Relaxed structures from a DFT study of the intrinsic stacking fault on (111) in a random zinc-blende Ga0.5In0.5Sb alloy

They can include metastable forms and reference structures, such as a clean host or a free molecule. Learned potentials proposed many of the starting structures, and made any amorphous part.

The alloy (36 Ga, 36 In and 72 Sb atoms), relaxed in r2SCAN:
144
Lattice="13.46 -7.7711 0 0 15.5423 0 0 -2.5904 22.0115" pbc="T T T"
Ga 4.553 -2.502 0.381
Ga 6.717 1.232 0.382
Ga 2.269 1.253 0.439
In 4.541 5.156 0.404
In 2.256 9.132 0.401
Ga 11.202 -6.491 0.509
In 13.38 -2.665 0.49
Ga 8.921 -2.596 0.457
In 11.147 1.256 0.533
Ga 8.965 5.179 0.489
In 6.792 9.1 0.486
In 0.028 12.984 0.481
Sb 4.612 -2.504 3.071
Sb 6.763 1.187 3.066
Sb 2.236 1.288 3.09
Sb 11.139 -6.536 3.181
Sb 9.004 -2.595 3.163
Sb 4.602 5.314 3.214
Sb 8.968 5.259 3.177
Sb 2.162 9.173 3.215
Sb 13.342 -2.557 3.295
Sb 11.299 1.205 3.345
Sb 13.344 5.088 3.295
Sb 6.836 9.074 3.31
Ga 6.813 -1.307 4.025
Ga 9.03 -5.141 4.075
In 2.237 -1.345 4.112
In 4.518 2.616 4.06
In 8.977 2.587 4.115
Ga 6.802 6.53 4.091
Ga 11.183 6.476 4.083
In 4.501 10.429 4.117
In 13.429 -5.221 4.175
Ga 11.173 -1.32 4.191
Ga 13.439 2.557 4.185
In 2.218 6.519 4.17
Sb 9.127 -5.062 6.746
Sb 6.842 -1.208 6.719
Sb 6.733 6.506 6.739
Sb 11.306 6.506 6.766
Sb 2.137 -1.389 6.936
Sb 11.243 -1.308 6.884
Sb 8.961 2.498 6.929
Sb 4.312 2.659 6.878
Sb 0.092 10.235 6.856
Sb 4.382 10.469 6.921
Sb 0.019 2.542 7.01
Sb 2.114 6.402 6.987
Ga 11.296 -3.857 7.746
In 6.777 -3.842 7.745
In 4.474 -0.019 7.708
Ga 9.032 -0.034 7.734
In 9.011 7.84 7.71
Ga 13.45 -7.808 7.786
Ga 13.434 -0.036 7.83
In 6.664 3.892 7.801
In 11.283 3.863 7.787
In 4.439 7.786 7.798
Ga 2.162 11.624 7.812
Ga 2.164 3.891 7.871
Sb 11.36 -3.842 10.413
Sb 9.076 0.068 10.414
Sb 13.427 -7.941 10.46
Sb 4.504 -0.038 10.498
Sb 0.021 7.775 10.536
Sb 8.862 7.866 10.527
Sb 2.129 11.553 10.487
Sb 6.751 -3.999 10.567
Sb 11.293 3.845 10.617
Sb 2.233 3.999 10.552
Sb 6.576 4.006 10.606
Sb 4.458 7.814 10.623
In 9.045 -2.586 11.408
In 2.209 1.282 11.443
In 6.75 1.323 11.445
Ga 11.27 1.278 11.371
Ga 0.007 5.227 11.398
Ga 2.229 9.059 11.442
In 11.225 -6.467 11.47
In 4.433 -2.667 11.458
In 8.959 5.223 11.479
Ga 4.409 5.286 11.475
Ga 6.676 9.038 11.484
Ga 0.031 12.886 11.457
Sb 13.339 -2.654 14.104
Sb 11.189 1.294 14.053
Sb 2.363 9.169 14.148
Sb 9.055 -2.701 14.224
Sb 4.434 5.328 14.151
Sb 6.734 8.972 14.173
Sb 0.148 13.012 14.154
Sb 11.223 -6.497 14.32
Sb 4.427 -2.553 14.287
Sb 2.241 1.18 14.289
Sb 6.604 1.224 14.262
Sb 8.965 5.31 14.295
Ga 11.213 -3.933 15.125
Ga 0.002 -0.019 15.101
In 2.215 3.882 15.1
In 11.286 3.924 15.05
In 0.046 7.795 15.065
Ga 4.505 7.824 15.112
Ga 8.95 7.825 15.139
Ga 2.282 11.684 15.129
In 6.715 -3.935 15.181
In 8.959 -0.053 15.162
Ga 4.451 -0.05 15.191
In 6.666 3.906 15.173
Sb 13.445 -7.764 17.769
Sb 11.107 -3.792 17.81
Sb 4.524 7.784 17.845
Sb 8.798 7.834 17.817
Sb 2.382 11.618 17.833
Sb 4.599 -0.109 17.887
Sb 2.356 3.946 17.919
Sb 11.217 3.877 17.863
Sb 0.142 7.895 17.905
Sb 6.717 -3.911 18.015
Sb 8.88 -0.092 17.988
Sb 6.608 3.775 18.004
In 11.138 -6.46 18.774
Ga 4.52 -2.622 18.81
Ga 8.912 -2.63 18.839
In 2.298 1.26 18.789
In 0.001 5.223 18.755
Ga 4.512 5.242 18.777
In 8.918 5.184 18.804
Ga 2.368 9.107 18.76
Ga 6.673 9.092 18.82
In 0.062 12.933 18.822
Ga 6.721 1.22 18.858
In 11.196 1.258 18.853
Sb 4.527 5.205 21.431
Sb 2.378 9.196 21.443
Sb 6.727 -6.383 21.51
Sb 8.884 -2.686 21.523
Sb 4.473 -2.562 21.503
Sb 13.429 -2.609 21.544
Sb 6.852 1.195 21.54
Sb 11.047 -6.565 21.607
Sb 0 -2.458 21.643
Sb 2.235 1.169 21.605
Sb 9.082 5.112 21.621
Sb 11.139 1.332 21.653

The alloy (36 Ga, 36 In and 72 Sb atoms), relaxed in r2SCAN:
144
Lattice="13.46 -7.7711 0 0 15.5423 0 2.2433 1.2952 22.012" pbc="T T T"
Ga 4.559 -2.505 0.386
Ga 6.724 1.234 0.373
Ga 2.266 1.252 0.439
In 4.549 5.143 0.402
In 2.246 9.123 0.389
In 13.383 -2.666 0.498
Ga 8.925 -2.596 0.457
In 11.158 1.254 0.532
Ga 8.959 5.18 0.496
In 13.481 5.222 0.476
In 6.786 9.107 0.492
Ga 11.203 9.055 0.508
Sb 6.761 1.184 3.054
Sb 2.227 1.28 3.091
Sb 4.613 13.026 3.079
Sb 9.002 -2.601 3.161
Sb 4.605 5.302 3.212
Sb 8.962 5.256 3.186
Sb 11.139 9.003 3.179
Sb 2.156 9.166 3.205
Sb 13.343 -2.561 3.301
Sb 11.305 1.203 3.342
Sb 13.34 5.089 3.294
Sb 6.833 9.076 3.316
Ga 6.814 -1.305 4.016
In 4.512 2.605 4.054
In 8.976 2.578 4.102
Ga 6.797 6.532 4.095
Ga 11.18 6.476 4.09
In 4.491 10.416 4.129
Ga 9.035 10.395 4.08
In 2.238 14.19 4.12
In 13.425 -5.223 4.182
Ga 11.168 -1.322 4.181
Ga 13.444 2.559 4.186
In 2.225 6.517 4.165
Sb 6.844 -1.193 6.706
Sb 6.728 6.519 6.744
Sb 11.309 6.512 6.774
Sb 9.139 10.475 6.752
Sb 11.236 -1.303 6.868
Sb 8.957 2.492 6.913
Sb 13.563 2.47 6.858
Sb 4.301 2.655 6.869
Sb 4.383 10.452 6.938
Sb 2.147 14.151 6.947
Sb 13.475 -5.222 7.018
Sb 2.125 6.412 6.98
In 4.481 -0.016 7.722
Ga 9.031 -0.034 7.74
In 9.009 7.834 7.733
In 6.783 11.71 7.701
Ga 11.297 -3.838 7.757
Ga 13.427 -0.041 7.799
In 6.657 3.891 7.759
In 11.276 3.855 7.763
Ga 13.461 7.739 7.792
Ga 2.175 11.623 7.842
Ga 2.161 3.904 7.859
In 4.441 7.775 7.859
Sb 11.358 -3.811 10.428
Sb 9.068 0.059 10.426
Sb 4.52 -0.038 10.515
Sb 13.462 -0.018 10.494
Sb 2.23 4.007 10.538
Sb 13.437 7.6 10.464
Sb 2.14 11.544 10.523
Sb 6.76 11.559 10.513
Sb 11.27 3.814 10.588
Sb 6.567 3.993 10.557
Sb 8.85 7.848 10.554
Sb 4.452 7.788 10.698
In 9.026 -2.587 11.447
Ga 13.48 -2.538 11.43
In 2.227 1.302 11.427
Ga 11.274 1.252 11.367
Ga 13.453 5.092 11.409
Ga 2.174 9.022 11.437
In 11.223 9.093 11.42
In 6.761 1.343 11.465
Ga 4.42 5.225 11.516
In 8.939 5.182 11.464
Ga 6.676 9.087 11.474
In 4.469 12.873 11.474
Sb 11.277 1.175 14.058
Sb 13.451 5.2 14.081
Sb 2.11 9.009 14.134
Sb 13.454 -2.613 14.163
Sb 4.479 5.071 14.205
Sb 6.694 9.226 14.151
Sb 11.214 9.202 14.248
Sb 8.985 -2.676 14.277
Sb 6.691 1.341 14.296
Sb 2.384 1.354 14.266
Sb 8.838 5.125 14.278
Sb 4.627 13.045 14.302
Ga 13.416 -0.06 15.044
Ga 11.223 -3.833 15.121
In 11.204 3.806 15.1
Ga 2.23 3.903 15.06
In 4.468 7.762 15.073
In 13.504 7.822 15.096
In 2.28 11.68 15.121
Ga 4.548 0.043 15.179
In 8.986 -0.018 15.194
Ga 6.682 3.848 15.181
In 8.923 7.809 15.175
Ga 6.768 11.693 15.187
Sb 13.326 0.089 17.749
Sb 2.222 3.93 17.736
Sb 11.069 -3.827 17.806
Sb 4.636 -0.025 17.87
Sb 6.828 3.786 17.881
Sb 11.12 3.778 17.943
Sb 4.605 7.832 17.9
Sb 13.45 7.76 17.898
Sb 6.778 11.661 17.897
Sb 8.969 -0.011 18.025
Sb 8.86 7.668 18.005
Sb 2.376 11.777 17.951
In 2.229 9.084 18.725
Ga 8.941 -2.561 18.813
In 13.385 -2.555 18.774
In 2.301 1.309 18.801
Ga 6.773 1.279 18.825
Ga 11.164 1.258 18.839
Ga 8.97 5.102 18.832
In 4.534 5.157 18.791
Ga 6.757 9.115 18.794
In 11.159 9.078 18.825
Ga 4.612 12.996 18.781
In 13.417 5.132 18.862
Sb 6.77 9.081 21.444
Sb 8.979 -2.493 21.506
Sb 11.137 1.202 21.523
Sb 6.721 1.326 21.513
Sb 9.103 5.078 21.52
Sb 2.208 9.033 21.521
Sb 4.621 13.083 21.459
Sb 13.295 -2.674 21.607
Sb 2.241 1.437 21.629
Sb 4.478 5.053 21.607
Sb 11.321 9.003 21.637
Sb 13.375 5.218 21.661

The alloy (36 Ga, 36 In and 72 Sb atoms), relaxed in r2SCAN:
144
Lattice="13.46 -7.7711 0 0 15.5423 0 -2.2433 1.2952 22.0088" pbc="T T T"
Ga 4.564 -2.498 0.379
Ga 6.721 1.238 0.377
Ga 2.269 1.255 0.443
In 4.546 5.155 0.424
In 2.268 9.126 0.397
In 13.384 -2.671 0.491
Ga 8.922 -2.599 0.458
In 11.154 1.259 0.523
Ga 8.962 5.171 0.491
Ga 11.203 9.047 0.508
In 6.78 9.106 0.497
In 0.018 12.988 0.477
Sb 4.621 -2.512 3.071
Sb 6.77 1.188 3.06
Sb 2.234 1.289 3.092
Sb 9.005 -2.6 3.165
Sb 4.605 5.308 3.232
Sb 8.965 5.251 3.181
Sb 11.138 8.996 3.179
Sb 2.169 9.172 3.211
Sb 11.303 1.201 3.336
Sb -0.11 5.208 3.294
Sb 6.835 9.074 3.32
Sb -0.117 12.857 3.295
Ga 6.814 -1.302 4.024
Ga 9.035 -5.147 4.08
In 4.522 2.605 4.059
In 8.983 2.581 4.12
Ga 6.804 6.531 4.103
Ga 11.178 6.469 4.088
In 4.501 10.426 4.135
In 2.244 14.195 4.099
Ga 11.177 -1.324 4.178
In -0.04 2.547 4.177
In 2.219 6.525 4.173
Ga -0.019 10.324 4.177
Sb 6.833 -1.188 6.716
Sb 9.129 -5.063 6.753
Sb 6.729 6.52 6.754
Sb 11.294 6.504 6.773
Sb 0.09 10.234 6.849
Sb 11.241 -1.306 6.869
Sb 8.96 2.501 6.935
Sb 4.306 2.652 6.873
Sb 4.382 10.467 6.941
Sb 2.143 14.16 6.921
Sb -0.003 2.547 7.011
Sb 2.108 6.42 6.988
In 6.784 -3.825 7.723
In 4.467 -0.016 7.746
Ga 9.037 -0.038 7.723
In 9.008 7.844 7.744
Ga 11.283 -3.839 7.769
Ga 2.153 3.898 7.824
In 6.654 3.896 7.787
In 11.288 3.857 7.794
Ga -0.043 7.737 7.836
In 4.435 7.783 7.839
Ga 2.155 11.634 7.798
Ga -0.009 15.502 7.761
Sb 11.346 -3.815 10.446
Sb 9.084 0.052 10.4
Sb -0.026 15.36 10.429
Sb 4.494 -0.042 10.544
Sb 2.223 3.998 10.49
Sb -0.005 7.766 10.546
Sb 2.119 11.559 10.468
Sb 6.769 11.566 10.54
Sb 11.306 3.824 10.628
Sb 6.568 4 10.589
Sb 8.863 7.867 10.566
Sb 4.447 7.802 10.674
In 11.259 -6.46 11.438
In 2.181 1.31 11.414
In 6.776 1.319 11.419
Ga 11.246 1.262 11.421
Ga 0.032 5.215 11.411
Ga 2.191 9.069 11.415
In 4.435 12.844 11.45
In 9.028 -2.567 11.491
Ga 4.381 5.239 11.47
In 8.962 5.195 11.454
Ga 6.67 9.082 11.479
Ga 0.032 12.891 11.463
Sb 11.095 1.214 14.124
Sb 0 5.074 14.13
Sb 4.334 5.114 14.144
Sb 2.188 9.221 14.104
Sb 6.819 1.17 14.231
Sb 6.72 9.188 14.158
Sb 0.148 13.051 14.164
Sb 11.373 -6.413 14.273
Sb 8.98 -2.618 14.335
Sb 2.183 1.34 14.256
Sb 8.958 5.194 14.259
Sb 4.481 12.843 14.278
Ga 6.714 -3.87 15.132
Ga 11.246 -3.873 15.09
Ga 8.971 -0.059 15.149
Ga 2.191 3.855 15.125
In 11.306 3.889 15.1
In -0.01 7.744 15.058
In 4.427 7.79 15.103
In 9.011 7.859 15.106
Ga 0.066 0.022 15.155
In 4.466 -0.034 15.187
In 6.662 3.825 15.15
Ga 2.254 11.687 15.151
Sb 11.229 -3.844 17.759
Sb 8.862 0.097 17.827
Sb 2.352 3.785 17.838
Sb 6.572 11.7 17.814
Sb 0.153 -0.045 17.851
Sb 11.374 4.003 17.935
Sb 0.122 7.823 17.885
Sb 8.962 7.796 17.906
Sb 2.275 11.655 17.87
Sb 4.471 -0.021 18.02
Sb 6.612 3.795 17.978
Sb 4.375 7.659 17.951
In 11.294 -6.467 18.808
In 8.903 -2.575 18.773
Ga 2.281 1.28 18.807
Ga 6.662 1.262 18.844
In 11.232 1.324 18.756
Ga 4.463 5.114 18.841
In 8.944 5.147 18.823
In 0.078 5.156 18.796
Ga 2.277 9.107 18.762
In 6.652 9.069 18.837
Ga 0.132 12.99 18.79
Ga 4.44 12.971 18.803
Sb 2.291 9.078 21.42
Sb 4.488 -2.498 21.498
Sb 6.642 1.2 21.524
Sb 2.231 1.333 21.501
Sb 11.195 1.269 21.544
Sb 4.601 5.086 21.527
Sb 0.138 13.085 21.463
Sb 11.22 -6.338 21.633
Sb 8.805 -2.682 21.607
Sb 0.001 5.057 21.608
Sb 8.891 5.218 21.632
Sb 6.825 8.997 21.644

The alloy (36 Ga, 36 In and 72 Sb atoms), relaxed in r2SCAN:
144
Lattice="13.46 -7.7711 0 0 15.5423 0 2.2433 1.2952 22.0118" pbc="T T T"
Ga 4.544 -2.506 0.375
Ga 2.246 1.248 0.443
Ga 6.718 1.242 0.397
In 4.55 5.161 0.416
In 2.273 9.122 0.422
In 13.382 -2.656 0.486
Ga 8.919 -2.587 0.492
In 11.158 1.252 0.5
Ga 8.978 5.188 0.497
In 13.472 5.219 0.491
Ga 11.199 9.047 0.517
In 6.793 9.12 0.467
Sb 6.763 1.189 3.076
Sb 2.22 1.279 3.091
Sb 4.61 13.025 3.073
Sb 9.001 -2.593 3.187
Sb 4.605 5.311 3.225
Sb 8.975 5.261 3.184
Sb 11.138 8.997 3.188
Sb 2.172 9.164 3.231
Sb 13.347 -2.554 3.294
Sb 11.305 1.202 3.316
Sb 13.339 5.09 3.306
Sb 6.837 9.078 3.294
Ga 6.802 -1.306 4.031
In 4.505 2.607 4.054
In 8.988 2.583 4.105
Ga 6.805 6.538 4.085
Ga 11.181 6.474 4.109
In 4.508 10.421 4.14
Ga 9.03 10.394 4.078
In 2.239 14.191 4.119
In 13.422 -5.218 4.177
Ga 11.178 -1.314 4.185
Ga 13.439 2.551 4.173
In 2.223 6.514 4.189
Sb 6.829 -1.199 6.724
Sb 6.733 6.517 6.734
Sb 9.124 10.475 6.748
Sb 13.556 2.457 6.844
Sb 11.299 6.503 6.792
Sb 11.245 -1.301 6.874
Sb 8.97 2.494 6.917
Sb 4.294 2.648 6.871
Sb 4.388 10.452 6.948
Sb 2.137 14.152 6.943
Sb 13.47 -5.225 7.012
Sb 2.122 6.406 7.007
Ga 11.288 -3.845 7.735
In 4.465 -0.018 7.743
Ga 9.032 -0.038 7.724
In 6.659 3.888 7.744
In 9.004 7.841 7.739
In 6.782 11.709 7.74
Ga 13.434 -0.037 7.834
In 11.294 3.847 7.79
Ga 13.451 7.738 7.79
Ga 2.161 11.619 7.81
Ga 2.157 3.891 7.872
In 4.453 7.771 7.856
Sb 11.355 -3.822 10.399
Sb 9.082 0.055 10.404
Sb 4.5 -0.036 10.537
Sb 13.486 -0.002 10.541
Sb 6.583 3.992 10.54
Sb 13.431 7.609 10.463
Sb 2.131 11.544 10.481
Sb 11.314 3.81 10.622
Sb 2.227 3.994 10.552
Sb 8.859 7.861 10.56
Sb 6.765 11.558 10.56
Sb 4.483 7.783 10.695
In 9.049 -2.58 11.438
Ga 13.464 -2.543 11.402
Ga 11.269 1.243 11.392
In 6.773 1.334 11.42
Ga 13.492 5.118 11.443
In 8.968 5.181 11.413
Ga 2.235 9.047 11.441
In 11.226 9.099 11.439
In 4.435 12.859 11.45
In 2.2 1.295 11.463
Ga 4.427 5.217 11.492
Ga 6.69 9.076 11.518
Sb 13.349 -2.648 14.1
Sb 11.195 1.135 14.071
Sb 13.569 5.247 14.116
Sb 2.366 9.11 14.12
Sb 6.625 1.316 14.223
Sb 4.485 5.047 14.152
Sb 8.985 5.17 14.202
Sb 6.757 9.213 14.195
Sb 9.043 -2.61 14.257
Sb 2.205 1.276 14.305
Sb 11.198 9.216 14.265
Sb 4.389 12.913 14.266
In 13.447 2.565 15.041
In 2.207 6.436 15.025
Ga 13.451 -5.153 15.069
Ga 11.214 -1.339 15.09
Ga 4.444 2.544 15.1
In 6.715 6.522 15.144
In 11.253 6.528 15.088
Ga 4.52 10.397 15.107
Ga 2.252 14.247 15.14
In 6.711 -1.318 15.178
In 8.976 2.534 15.18
Ga 8.971 10.432 15.15
Sb 13.46 -5.185 17.737
Sb 11.077 -1.226 17.798
Sb 4.634 2.53 17.784
Sb 2.24 6.439 17.847
Sb 4.594 10.43 17.81
Sb 2.337 14.138 17.828
Sb 13.291 2.487 17.876
Sb 11.118 6.416 17.9
Sb 8.888 10.494 17.851
Sb 6.747 -1.249 18.004
Sb 8.957 2.592 18.022
Sb 6.864 6.569 17.983
In 2.256 9.1 18.716
Ga 6.763 9.144 18.742
In 13.358 -2.579 18.804
Ga 8.95 -2.524 18.79
Ga 11.125 1.249 18.829
In 2.293 1.279 18.767
Ga 6.758 1.296 18.835
In 13.437 5.135 18.816
In 4.556 5.162 18.806
In 11.171 9.085 18.783
Ga 4.564 12.962 18.765
Ga 8.991 5.155 18.861
Sb 6.782 9.09 21.415
Sb 8.986 -2.467 21.501
Sb 11.115 1.195 21.526
Sb 6.708 1.336 21.532
Sb 2.239 9.051 21.523
Sb 4.595 13.068 21.461
Sb 13.277 -2.678 21.64
Sb 2.226 1.426 21.613
Sb 4.484 5.053 21.627
Sb 9.114 5.095 21.555
Sb 13.382 5.218 21.633
Sb 11.326 9.003 21.614

The alloy (36 Ga, 36 In and 72 Sb atoms), relaxed in r2SCAN:
144
Lattice="13.46 -7.7711 0 0 15.5423 0 -2.2433 1.2952 22.0094" pbc="T T T"
Ga 4.553 -2.49 0.406
Ga 6.699 1.243 0.402
Ga 2.263 1.252 0.421
In 4.551 5.148 0.414
In 2.282 9.111 0.417
In 13.384 -2.668 0.519
Ga 8.912 -2.59 0.451
In 11.152 1.251 0.496
Ga 8.965 5.181 0.496
In 6.794 9.114 0.482
Ga 11.197 9.052 0.524
In 0.01 12.994 0.484
Sb 4.616 -2.504 3.093
Sb 6.756 1.191 3.079
Sb 2.233 1.284 3.076
Sb 9.002 -2.595 3.163
Sb 4.606 5.309 3.224
Sb 8.967 5.257 3.184
Sb 11.132 8.996 3.193
Sb 2.17 9.165 3.227
Sb 11.303 1.2 3.314
Sb -0.113 5.214 3.318
Sb 6.838 9.079 3.306
Sb -0.125 12.86 3.3
Ga 6.817 -1.302 4.037
Ga 9.031 -5.141 4.084
In 4.508 2.61 4.066
In 8.986 2.58 4.105
Ga 6.805 6.536 4.09
Ga 11.176 6.471 4.107
In 4.506 10.423 4.135
In 2.233 14.198 4.109
Ga 11.17 -1.315 4.186
In -0.034 2.542 4.169
In 2.228 6.518 4.189
Ga -0.023 10.322 4.172
Sb 6.845 -1.194 6.73
Sb 6.741 6.518 6.738
Sb 9.13 -5.063 6.757
Sb 11.3 6.501 6.792
Sb 0.097 10.226 6.843
Sb 11.242 -1.299 6.879
Sb 8.974 2.494 6.92
Sb 4.308 2.652 6.88
Sb 4.393 10.453 6.943
Sb 2.139 14.15 6.931
Sb 0.011 2.542 7.002
Sb 2.126 6.407 7.004
In 6.783 -3.829 7.741
Ga 11.296 -3.843 7.746
In 4.468 -0.023 7.727
In 9.008 7.845 7.748
Ga 9.038 -0.029 7.751
In 11.295 3.847 7.796
In 6.671 3.893 7.76
Ga -0.027 7.731 7.832
In 4.456 7.771 7.848
Ga 2.164 11.617 7.8
Ga -0.005 15.507 7.778
Ga 2.156 3.887 7.851
Sb 11.355 -3.817 10.414
Sb 9.078 0.072 10.436
Sb -0.026 15.378 10.447
Sb 4.491 -0.043 10.52
Sb 2.219 3.984 10.523
Sb 0.017 7.762 10.541
Sb 2.124 11.537 10.469
Sb 11.307 3.813 10.63
Sb 6.592 4.006 10.558
Sb 8.853 7.873 10.573
Sb 6.75 11.565 10.56
Sb 4.474 7.776 10.683
In 11.24 -6.447 11.435
In 9.038 -2.576 11.44
In 6.743 1.341 11.42
Ga 11.28 1.252 11.427
Ga 0.02 5.222 11.413
Ga 2.228 9.037 11.422
Ga 0.032 12.891 11.426
In 2.201 1.294 11.45
Ga 4.405 5.206 11.466
In 8.979 5.201 11.452
Ga 6.669 9.083 11.513
In 4.415 12.858 11.451
Sb 11.23 1.148 14.111
Sb 4.446 5.029 14.122
Sb -0.06 5.116 14.116
Sb 2.366 9.098 14.099
Sb 0.121 13.033 14.094
Sb 6.573 1.323 14.224
Sb 9.005 5.194 14.247
Sb 6.726 9.222 14.187
Sb 11.234 -6.335 14.259
Sb 9.039 -2.61 14.257
Sb 2.211 1.28 14.292
Sb 4.359 12.916 14.268
Ga 11.249 -1.368 15.046
Ga 8.984 -5.142 15.07
In 8.943 2.519 15.123
Ga 0.021 2.61 15.103
In 2.237 6.46 15.102
In 6.661 6.51 15.066
In 11.298 6.532 15.139
In 0.043 10.376 15.065
Ga 4.477 10.405 15.117
Ga 2.236 -1.268 15.158
In 6.684 -1.319 15.151
Ga 4.407 2.563 15.161
Sb 11.241 -1.33 17.726
Sb 8.966 10.321 17.737
Sb 0.144 2.547 17.784
Sb 4.402 10.479 17.829
Sb 2.249 -1.254 17.868
Sb 8.826 2.467 17.941
Sb 4.455 2.605 17.882
Sb 6.603 6.415 17.885
Sb 2.38 6.57 17.946
Sb 0.116 10.447 17.912
Sb 6.579 -1.241 17.968
Sb 11.342 6.361 17.961
In 11.25 1.291 18.742
Ga 2.292 9.133 18.748
In 11.273 -6.479 18.792
In 8.925 -2.598 18.784
Ga 4.411 -2.541 18.792
Ga 2.285 1.288 18.762
Ga 6.606 1.28 18.832
Ga 4.485 5.138 18.832
In 8.931 5.138 18.815
In 0.069 5.182 18.786
In 6.669 9.074 18.792
Ga 0.121 12.979 18.819
Sb 2.309 9.075 21.419
Sb 4.467 -2.479 21.501
Sb 6.606 1.216 21.527
Sb 2.23 1.327 21.483
Sb 11.212 1.259 21.543
Sb 4.62 5.081 21.531
Sb 0.135 13.076 21.501
Sb 11.201 -6.332 21.63
Sb 8.808 -2.679 21.627
Sb -0.009 5.062 21.61
Sb 8.886 5.221 21.634
Sb 6.839 9.001 21.619

The alloy (36 Ga, 36 In and 72 Sb atoms), relaxed in r2SCAN:
144
Lattice="13.46 -7.7711 0 0 15.5423 0 0 -2.5904 22.0113" pbc="T T T"
Ga 4.549 -2.494 0.414
Ga 6.718 1.239 0.363
Ga 2.265 1.258 0.432
In 4.537 5.137 0.435
In 2.267 9.114 0.401
Ga 11.199 -6.487 0.521
In 13.387 -2.66 0.49
Ga 8.921 -2.574 0.475
In 11.152 1.248 0.515
Ga 8.972 5.172 0.504
In 6.784 9.121 0.461
In 0.015 12.972 0.495
Sb 4.611 -2.508 3.099
Sb 6.766 1.189 3.052
Sb 2.235 1.293 3.084
Sb 11.138 -6.541 3.192
Sb 9.001 -2.588 3.177
Sb 4.603 5.304 3.238
Sb 8.975 5.252 3.19
Sb 2.165 9.164 3.216
Sb 13.35 -2.557 3.297
Sb 11.303 1.2 3.327
Sb 13.336 5.083 3.309
Sb 6.836 9.083 3.29
Ga 6.811 -1.295 4.034
Ga 9.03 -5.141 4.076
In 2.23 -1.339 4.111
In 4.519 2.603 4.067
In 8.983 2.577 4.111
Ga 6.807 6.54 4.078
Ga 11.18 6.475 4.109
In 4.501 10.418 4.131
In 13.428 -5.22 4.175
Ga 11.177 -1.316 4.185
Ga 13.439 2.549 4.181
In 2.222 6.519 4.187
Sb 9.129 -5.058 6.747
Sb 6.837 -1.185 6.727
Sb 6.739 6.521 6.728
Sb 11.302 6.507 6.795
Sb 2.134 -1.384 6.935
Sb 11.245 -1.296 6.876
Sb 8.969 2.496 6.924
Sb 4.305 2.652 6.882
Sb 0.095 10.23 6.85
Sb 4.387 10.455 6.937
Sb 0.012 2.548 7.01
Sb 2.123 6.41 7.004
In 6.78 -3.827 7.721
Ga 11.294 -3.838 7.742
In 4.463 -0.02 7.739
Ga 9.037 -0.031 7.744
In 9.005 7.848 7.735
Ga 13.453 -7.801 7.797
Ga 13.433 -0.038 7.835
In 11.291 3.85 7.799
In 6.665 3.896 7.759
In 4.456 7.772 7.841
Ga 2.163 11.624 7.799
Ga 2.158 3.892 7.865
Sb 11.359 -3.818 10.408
Sb 9.081 0.058 10.428
Sb 13.432 -7.937 10.471
Sb 6.758 -3.989 10.538
Sb 4.485 -0.052 10.532
Sb 2.223 3.987 10.544
Sb 0.023 7.76 10.541
Sb 2.131 11.539 10.468
Sb 11.304 3.805 10.634
Sb 6.584 3.988 10.556
Sb 8.853 7.859 10.556
Sb 4.481 7.772 10.677
In 11.222 -6.442 11.431
In 4.434 -2.699 11.449
In 9.037 -2.588 11.43
Ga 11.28 1.24 11.419
In 6.747 1.321 11.42
Ga 0.015 5.224 11.423
In 8.963 5.19 11.439
Ga 2.237 9.039 11.41
Ga 0.032 12.878 11.433
In 2.202 1.296 11.477
Ga 4.417 5.211 11.484
Ga 6.678 9.077 11.499
Sb 13.378 -2.645 14.128
Sb 11.226 1.131 14.103
Sb 4.467 5.05 14.144
Sb 2.376 9.107 14.084
Sb 0.121 13.009 14.101
Sb 9.024 -2.618 14.246
Sb 6.584 1.304 14.224
Sb 8.976 5.198 14.231
Sb 6.734 9.222 14.173
Sb 11.194 -6.314 14.253
Sb 4.392 -2.644 14.266
Sb 2.214 1.287 14.322
Ga 13.448 -5.161 15.086
Ga 8.947 -5.124 15.126
Ga 11.208 -1.375 15.075
Ga 2.261 -1.294 15.115
In 8.954 2.522 15.094
In 2.229 6.472 15.075
In 6.673 6.544 15.13
In 11.281 6.541 15.064
In 0.039 10.338 15.065
Ga 4.498 10.385 15.123
In 6.7 -1.327 15.198
Ga 4.441 2.575 15.154
Sb 8.816 -5.121 17.822
Sb 2.38 -1.364 17.795
Sb 11.074 -1.392 17.767
Sb 0.005 2.579 17.757
Sb 4.498 10.396 17.846
Sb 8.875 2.521 17.908
Sb 4.626 2.691 17.857
Sb 11.241 6.444 17.869
Sb 2.356 6.565 17.915
Sb 0.109 10.249 17.909
Sb 6.702 -1.288 18.029
Sb 6.64 6.618 17.969
In 2.321 1.297 18.747
In 0.002 5.216 18.714
In 11.138 -6.445 18.792
Ga 4.513 -2.622 18.793
Ga 8.901 -2.62 18.784
In 11.194 1.226 18.811
Ga 6.727 1.279 18.841
Ga 4.516 5.233 18.764
In 8.924 5.18 18.826
Ga 2.353 9.102 18.789
Ga 6.67 9.16 18.805
In 0.078 12.92 18.844
Sb 4.534 5.171 21.432
Sb 6.727 -6.337 21.51
Sb 8.882 -2.68 21.494
Sb 4.466 -2.567 21.504
Sb 13.437 -2.612 21.519
Sb 6.856 1.215 21.539
Sb 2.38 9.194 21.479
Sb 11.039 -6.552 21.632
Sb 2.236 1.173 21.581
Sb 11.135 1.32 21.63
Sb 9.081 5.106 21.646
Sb 13.454 -10.237 21.668
